Relaxed point defects in Cu2Nb2O2Te6Rb3Tl (P-1)

Each is one defect in a periodic cell, named by the atoms that it adds and removes. Nearby atoms may have rearranged, and its site needn't be the most stable one. Unless it was free, the lattice is the bulk crystal's, which may come from another functional.

Sb in place of one Te atom (Cu8Nb8O8Rb12SbTe23Tl4, charge -1), loosely relaxed in r2SCAN:
64
Lattice="6.3015 0.0612 8.2265 10.2443 0.1229 -8.145 0.098 15.8318 0.0909" pbc="T T T"
Te 9.854 11.888 -6.621
O 10.62 7.701 -6.159
O 8.945 15.435 -6.01
Te 9.664 4.122 -5.45
Nb 11.336 6.247 -5.382
Te 6.676 9.251 -5.195
Cu 7.861 11.574 -4.983
Rb 11.239 15.32 -4.207
Tl 11.711 9.737 -4.145
Tl 6.866 6.038 -3.862
Rb 7.397 0.814 -3.849
Cu 10.776 4.482 -3.045
Te 3.687 6.697 -2.852
Sb 11.974 6.788 -2.845
Te 4.352 2.576 -2.717
Te 12.626 2.682 -2.657
Nb 7.229 9.791 -2.63
Te 8.907 11.869 -2.562
O 9.67 0.629 -2.033
O 7.962 8.379 -1.826
Te 8.805 4.203 -1.364
Nb 2.175 1.984 -1.319
Nb 10.445 2.075 -1.282
Te 5.01 10.398 -1.309
Te 13.306 10.496 -1.267
Te 5.724 14.478 -1.136
Te 13.985 14.564 -1.092
Cu 6.899 12.166 -0.905
Cu 15.181 12.261 -0.858
Rb 2.031 14.052 -0.197
Rb 10.311 14.132 -0.178
Rb 1.912 8.798 -0.081
Rb 10.223 8.814 -0.123
Rb 14.758 7.188 0.233
Rb 6.343 1.912 0.324
Rb 6.448 7.129 0.304
Rb 14.616 1.992 0.363
Cu 1.42 3.744 1.013
Cu 9.779 3.844 1.081
Te 2.654 1.456 1.255
Te 10.946 1.532 1.297
Te 3.322 5.52 1.412
Nb 6.217 13.963 1.443
Te 11.666 5.605 1.506
Nb 14.477 14.041 1.483
Te 7.881 11.85 1.553
O 8.696 7.613 2.006
O 6.985 15.418 2.179
Te 7.772 4.121 2.732
Nb 9.435 6.203 2.812
Te 4.04 13.377 2.828
Te 12.305 13.442 2.885
Te 4.715 9.24 2.989
Cu 5.882 11.561 3.192
Tl 9.841 9.94 4.033
Rb 9.269 15.267 3.989
Tl 4.594 5.935 4.29
Rb 5.416 0.761 4.366
Cu 8.794 4.439 5.153
Nb 5.273 9.783 5.549
Te 6.941 11.889 5.61
O 7.713 0.588 6.169
O 6.046 8.398 6.356
Te 6.791 4.127 6.771

Sb in place of one Te atom (Cu8Nb8O8Rb12SbTe23Tl4, charge +1), loosely relaxed in r2SCAN:
64
Lattice="6.3015 0.0612 8.2265 10.2443 0.1229 -8.145 0.098 15.8318 0.0909" pbc="T T T"
Te 9.805 11.771 -6.714
O 10.549 7.543 -6.355
O 8.978 15.329 -6.012
Nb 11.337 6.233 -5.448
Te 9.766 4.04 -5.306
Cu 7.839 11.549 -5.041
Tl 11.884 10.244 -4.241
Rb 11.259 15.532 -4.167
Rb 7.329 0.626 -3.889
Tl 7.503 6.366 -3.712
Te 3.946 6.621 -3.066
Cu 10.847 4.56 -2.949
Te 11.815 6.974 -2.915
Nb 7.138 9.838 -2.709
Te 4.451 2.541 -2.617
Te 8.831 11.889 -2.613
Te 12.783 2.817 -2.544
O 9.593 1.074 -2.064
O 7.862 8.379 -1.942
Te 4.931 10.44 -1.385
Nb 2.239 2.018 -1.254
Te 13.25 10.488 -1.305
Nb 10.573 2.277 -1.171
Te 5.674 14.471 -1.123
Te 13.973 14.56 -1.105
Sb 9.214 4.732 -0.972
Cu 6.836 12.165 -0.929
Cu 15.144 12.25 -0.925
Rb 1.911 8.569 -0.307
Rb 1.966 14.036 -0.173
Rb 10.296 14.092 -0.214
Rb 10.021 8.98 -0.085
Rb 6.287 7.242 0.244
Rb 14.626 7.169 0.196
Rb 6.535 1.821 0.313
Rb 14.803 1.896 0.374
Te 11.312 5.526 0.991
Cu 1.531 3.661 1.135
Te 2.782 1.419 1.291
Te 10.949 1.367 1.333
Cu 9.656 3.548 1.332
Nb 6.166 13.906 1.446
Te 3.39 5.463 1.544
Te 7.815 11.78 1.509
Nb 14.476 13.967 1.453
O 8.462 7.508 2.039
O 6.979 15.328 2.191
Nb 9.302 6.111 2.745
Te 12.274 13.386 2.817
Te 4.636 9.221 2.947
Te 3.987 13.345 2.854
Te 7.72 3.972 2.962
Te 12.911 9.304 2.962
Cu 5.84 11.53 3.176
Tl 9.748 9.937 3.997
Rb 9.232 15.169 4.074
Rb 5.426 0.695 4.368
Tl 4.678 5.978 4.464
Cu 8.948 4.445 5.246
Nb 5.214 9.735 5.508
Te 6.917 11.799 5.585
O 7.699 0.671 6.234
O 5.934 8.292 6.275
Te 6.945 4.253 6.926

Sb in place of one Te atom (Cu8Nb8O8Rb12SbTe23Tl4, atomic moments summing to 0.5 μB), relaxed in r2SCAN:
64
Lattice="6.3015 0.0612 8.2265 10.2443 0.1229 -8.145 0.098 15.8318 0.0909" pbc="T T T"
Te 9.837 11.851 -6.649
O 10.621 7.651 -6.213
O 8.938 15.407 -6.019
Te 9.727 4.153 -5.428
Nb 11.376 6.255 -5.402
Cu 7.847 11.576 -5.001
Tl 11.838 10.023 -4.173
Rb 11.227 15.366 -4.184
Rb 7.349 0.734 -3.863
Tl 6.891 6.059 -3.852
Cu 10.751 4.471 -3.018
Te 3.71 6.7 -2.867
Te 11.88 6.818 -2.84
Te 4.391 2.593 -2.66
Te 12.662 2.684 -2.692
Nb 7.229 9.784 -2.664
Te 8.901 11.871 -2.585
O 9.606 0.78 -2.031
O 7.97 8.357 -1.892
Nb 2.19 1.99 -1.305
Nb 10.48 2.151 -1.257
Sb 8.885 4.387 -1.275
Te 5.028 10.383 -1.317
Te 13.294 10.47 -1.283
Te 5.711 14.463 -1.131
Te 13.97 14.549 -1.1
Cu 6.905 12.16 -0.914
Cu 15.169 12.254 -0.875
Rb 2.015 14.044 -0.202
Rb 10.266 14.172 -0.196
Rb 1.911 8.783 -0.142
Rb 10.142 8.9 -0.077
Rb 6.453 7.105 0.231
Rb 6.437 1.867 0.326
Rb 14.717 7.211 0.271
Rb 14.62 1.962 0.356
Cu 1.486 3.749 1.047
Cu 9.736 3.77 1.153
Te 2.682 1.451 1.262
Te 10.951 1.486 1.309
Te 3.362 5.53 1.445
Te 11.581 5.583 1.435
Nb 6.198 13.924 1.44
Te 7.871 11.822 1.543
Nb 14.469 14.017 1.469
O 8.637 7.606 2.025
O 6.969 15.373 2.182
Te 7.749 4.101 2.805
Nb 9.399 6.201 2.811
Te 4.016 13.339 2.832
Te 12.281 13.417 2.844
Te 4.709 9.212 2.977
Te 12.957 9.316 2.999
Cu 5.878 11.545 3.193
Tl 9.841 9.969 4.039
Rb 9.271 15.257 3.998
Rb 5.411 0.7 4.366
Tl 4.746 5.959 4.354
Cu 8.828 4.443 5.195
Nb 5.265 9.749 5.537
Te 6.931 11.843 5.61
O 7.724 0.603 6.173
O 6.009 8.341 6.337
Te 6.823 4.156 6.826
